Relaxed surfaces of Ag2InGaTe2Se2 (C2)

Miller indices refer to the conventional cell with roughly a = 8.9 Å, b = 12.1 Å, c = 6.3 Å, beta = 134.8°. A slab's termination, or an adsorbate's site, needn't be the most stable one. Unless it was free, the lattice is the bulk crystal's, which may come from another functional.

A (110) slab (6 Ag, 3 Ga, 3 In, 6 Se and 6 Te atoms), relaxed in r2SCAN+rVV10 with the first 10 atoms held:
24
Lattice="6.0931 0 0 -3.0371 6.6463 0 0 0 30.0886" pbc="T T F"
Se 4.659 0.851 11.829
Ag 0.019 2.832 12.73
Te -1.507 5.06 13.216
Ag 3.065 0.563 13.944
Se 1.472 2.483 14.878
In 3.075 4.448 15.422
Te 1.564 6.623 16.136
Ga 0.028 1.975 16.745
Se -1.415 3.81 17.359
Ag 0.038 5.792 18.26
Te 4.033 2.163 7.146
Ag -0.056 0.781 8.075
Ag -0.401 3.651 8.692
Se -1.471 6.076 9.38
In 3.229 1.49 9.711
Te 1.578 3.597 10.563
Ga 3.057 5.665 11.199
Te 1.488 1.356 18.801
Ag 3.372 3.237 19.598
Se 1.618 5.246 20.313
In -0.062 0.75 21.041
Ga -0.324 4.989 21.625
Te 4.49 2.82 22.074
Se 1.796 0.151 22.741

A (001) slab (12 Ag, 6 Ga, 6 In, 12 Se and 12 Te atoms), relaxed in r2SCAN+rVV10 with the first 24 atoms held:
48
Lattice="8.7575 0 0 0 11.7199 0 0 0 27.4912" pbc="T T F"
Se 6.631 4.394 11.397
Se 2.253 10.254 11.397
In 0.126 0.01 11.564
Ag 0.126 5.716 11.564
In 4.505 5.87 11.564
Ag 4.505 11.576 11.564
Se 2.379 4.394 11.73
Se 6.757 10.254 11.73
Te 4.5 1.591 13.69
Ga 2.379 3.066 13.746
Ag 6.757 3.142 13.746
Te 0.121 7.451 13.69
Ga 6.757 8.926 13.746
Ag 2.379 9.002 13.746
Te 0.258 1.591 13.802
Te 4.636 7.451 13.802
Se 2.379 4.394 15.761
Se 6.758 10.254 15.761
In 4.631 0.01 15.927
Ag 4.631 5.716 15.927
In 0.252 5.87 15.927
Ag 0.252 11.576 15.927
Se 6.884 4.394 16.094
Se 2.505 10.254 16.094
Se 2.496 10.031 7.083
Se 6.458 4.069 7.322
Ag 1.12 0.134 7.957
In 6.823 6.176 8.53
Te 4.788 0.917 8.971
Te 0.78 6.899 9.036
Ga 1.998 9.276 9.164
Ga 6.403 2.826 9.386
Te 4.668 7.69 9.458
Te 0.175 1.947 9.569
Ag 2.956 2.412 10.148
Ag 7.475 8.134 10.432
Ag 1.661 2.275 17.059
Ag 6.18 8.272 17.343
Te 0.204 7.807 17.922
Te 4.468 1.83 18.033
Ga 2.733 8.686 18.105
Ga 7.139 3.416 18.327
Te 8.356 1.039 18.456
Te 4.349 6.777 18.52
In 2.313 0.316 18.962
Ag 8.016 5.994 19.534
Se 2.679 9.928 20.17
Se 6.641 4.171 20.408

A (110) slab (6 Ag, 3 Ga, 3 In, 6 Se and 6 Te atoms), relaxed in r2SCAN+rVV10 with the first 10 atoms held:
24
Lattice="6.0931 0 0 -3.0371 6.6463 0 0 0 30.0556" pbc="T T F"
Ag 3.065 0.563 11.796
Se 1.472 2.483 12.73
In 3.075 4.448 13.274
Te 1.564 6.623 13.988
Ga 0.028 1.975 14.597
Se -1.415 3.81 15.21
Ag 0.038 5.792 16.111
Te 1.549 1.373 16.597
Ag 3.084 3.522 17.326
Se 1.491 5.442 18.26
Se -1.498 6.343 7.272
Te 1.503 3.93 8.001
In 2.743 1.547 8.493
Ga 3.078 5.75 8.997
Se 4.844 1.039 9.859
Ag 0.42 3.095 10.366
Te -1.513 5.032 11.026
In 0.009 0.785 18.821
Te 4.635 3.027 19.548
Ga 0.169 4.979 20.27
Se 1.788 0.308 20.689
Ag 2.653 2.783 21.37
Ag 3.099 5.669 21.912
Te 0.947 4.403 22.675

A (20-1) slab (6 Ag, 3 Ga, 3 In, 6 Se and 6 Te atoms), relaxed in r2SCAN+rVV10 with the first 8 atoms held:
24
Lattice="7.3073 0 0 -2.0912 7.0017 0 0 0 25.4671" pbc="T T F"
Te -0.013 2.646 11.577
Ag 2.648 3.313 11.644
In 5.133 6.906 11.644
Te 2.526 6.054 11.71
Ag 5.979 3.475 13.832
Se -0.928 6.109 13.774
Ga 1.34 6.931 13.832
Se 3.57 2.338 13.89
Te 2.549 6.233 6.544
Te -0.113 2.686 7.227
In 2.262 3.938 7.897
Ag 6.78 0.039 7.963
Ag 1.758 6.778 9.116
Se 3.819 2.553 9.422
Ga 6.063 3.495 9.414
Se -0.952 5.912 9.557
Te 2.613 6.044 15.924
In 2.363 3.283 16.03
Te -0.221 2.288 16.12
Ag -1.871 6.431 16.247
Ga 5.63 3.671 17.734
Ag 0.73 6.964 17.673
Se 3.564 2.572 18.222
Se -1.303 5.735 18.69

A (11-1) slab (6 Ag, 3 Ga, 3 In, 6 Se and 6 Te atoms), relaxed in r2SCAN+rVV10 with the first 10 atoms held:
24
Lattice="6.2719 0 0 3.1268 6.6046 0 0 0 29.9759" pbc="T T F"
Te 4.602 5.899 11.964
Ag 6.263 3.817 12.606
Se 4.538 1.968 13.447
Ag 6.272 0.128 14.122
Te 7.923 4.487 14.68
Ga 3.136 2.479 15.344
Se 1.734 0.633 16.016
In 6.272 5.19 16.754
Te 4.62 3.089 17.37
Ag 6.281 1.007 18.012
Se 4.127 4.601 7.761
Ag 6.017 6.135 8.175
Ag 6.001 3.405 9.058
Te 4.941 0.8 9.185
Ga 3.19 5.254 9.839
Se 1.736 3.453 10.625
In 3.18 1.366 11.284
Se 7.667 5.739 18.897
Ag 3.243 3.993 19.61
Te 1.768 1.66 20.061
Ga 6.295 6.156 20.884
In 5.829 2.163 21.578
Se 4.758 4.48 21.677
Te 4.64 0.137 22.914

A (11-1) slab (6 Ag, 3 Ga, 3 In, 6 Se and 6 Te atoms), relaxed in r2SCAN+rVV10 with the first 10 atoms held:
24
Lattice="6.2719 0 0 3.1268 6.6046 0 0 0 30.0606" pbc="T T F"
Ag 3.145 3.922 12.048
Te 1.67 1.677 12.606
Ga 6.281 6.273 13.271
Se 4.879 4.427 13.943
In 6.29 2.38 14.68
Te 4.639 0.278 15.296
Ag 3.154 4.8 15.939
Se 1.43 2.952 16.78
Ag 3.164 1.111 17.455
Te 4.815 5.471 18.012
Te 8.034 4.681 7.136
Se 1.566 0.651 8.287
Ga 2.675 2.726 8.442
In 6.24 5.338 9.13
Te 4.729 3.079 9.907
Ag 6.36 0.858 10.488
Se 7.639 5.744 11.336
Ga 6.336 3.494 18.72
Se 4.93 1.602 19.351
In 3.273 6.215 20.221
Te 7.935 3.965 20.745
Ag 2.969 1.469 21.026
Ag 6.067 5.341 21.928
Se 1.143 0.319 22.473

A (010) slab (12 Ag, 6 Ga, 6 In, 12 Se and 12 Te atoms), relaxed in r2SCAN+rVV10 with the first 26 atoms held:
48
Lattice="6.2719 0 0 -0.0368 12.1862 0 0 0 31.9799" pbc="T T F"
Ag -0.009 3.047 11.509
Ag -0.028 9.14 11.509
Ga 3.136 0 11.585
Ga 3.118 6.093 11.585
Te 1.651 1.516 13.06
Te 4.602 4.577 13.06
Te 1.633 7.609 13.06
Te 4.584 10.67 13.06
In 0 0 14.641
In -0.018 6.093 14.641
Ag 3.127 3.047 14.795
Ag 3.108 9.14 14.795
Se 4.86 1.599 16.117
Se 1.393 4.494 16.117
Se 4.842 7.692 16.117
Se 1.375 10.587 16.117
Ag 3.136 0 17.369
Ga -0.009 3.047 17.445
Ag 3.118 6.093 17.369
Ga -0.028 9.14 17.445
Te 1.475 1.531 18.92
Te 4.778 4.563 18.92
Te 1.457 7.624 18.92
Te 4.76 10.656 18.92
In 3.127 3.047 20.501
In 3.108 9.14 20.501
Te 5.278 3.865 7.047
Te 0.978 1.883 7.118
In 3.11 2.96 8.708
In 4.429 10.036 8.988
Ag 0.232 0.08 9.076
Ag 5.776 5.447 9.181
Se 4.549 1.411 10.243
Se 1.772 4.628 10.197
Se 4.537 7.452 10.157
Se 1.885 10.649 10.178
Ag 0.109 12.008 20.733
Ag -0.015 6.081 20.762
Se 4.567 1.452 21.896
Se 1.968 4.754 22.072
Se 4.627 7.704 22.127
Se 1.863 10.681 22.188
Ag 6.169 3.321 23.022
Ga 4.372 5.273 22.958
Ag 5.772 9.826 23.04
Ga 3.14 0.21 23.405
Te 1.047 1.303 24.769
Te 5.186 11.607 25.009

A (110) slab (8 Ag, 4 Ga, 4 In, 8 Se and 8 Te atoms), relaxed in r2SCAN+rVV10 with the first 10 atoms held:
32
Lattice="6.0931 0 0 -3.0371 6.6463 0 0 0 35.6184" pbc="T T F"
Se 1.472 2.483 14.878
In 3.075 4.448 15.422
Te 1.564 6.623 16.136
Ga 0.028 1.975 16.745
Se -1.415 3.81 17.359
Ag 0.038 5.792 18.26
Te 1.549 1.373 18.746
Ag 3.084 3.522 19.474
Se 1.491 5.442 20.408
In 0.038 0.761 20.952
Te 4.059 2.183 7.076
Ag -0.033 0.816 8.03
Ag -0.401 3.696 8.623
Se -1.452 6.115 9.346
In 3.253 1.526 9.643
Te 1.611 3.652 10.465
Ga 3.076 5.712 11.171
Se 4.68 0.911 11.768
Ag 0.149 2.856 12.644
Te -1.504 5.028 13.176
Ag 3.08 0.551 13.89
Te 4.59 2.94 21.718
Ga 0.068 4.931 22.303
Se 1.692 0.16 22.908
Ag 3.109 2.179 23.958
Te 1.519 4.378 24.383
Ag -2.629 6.235 25.134
Se 4.727 1.572 25.927
In -0.021 3.751 26.628
Ga 2.757 1.339 27.203
Te -1.572 5.819 27.641
Se 1.852 3.16 28.312
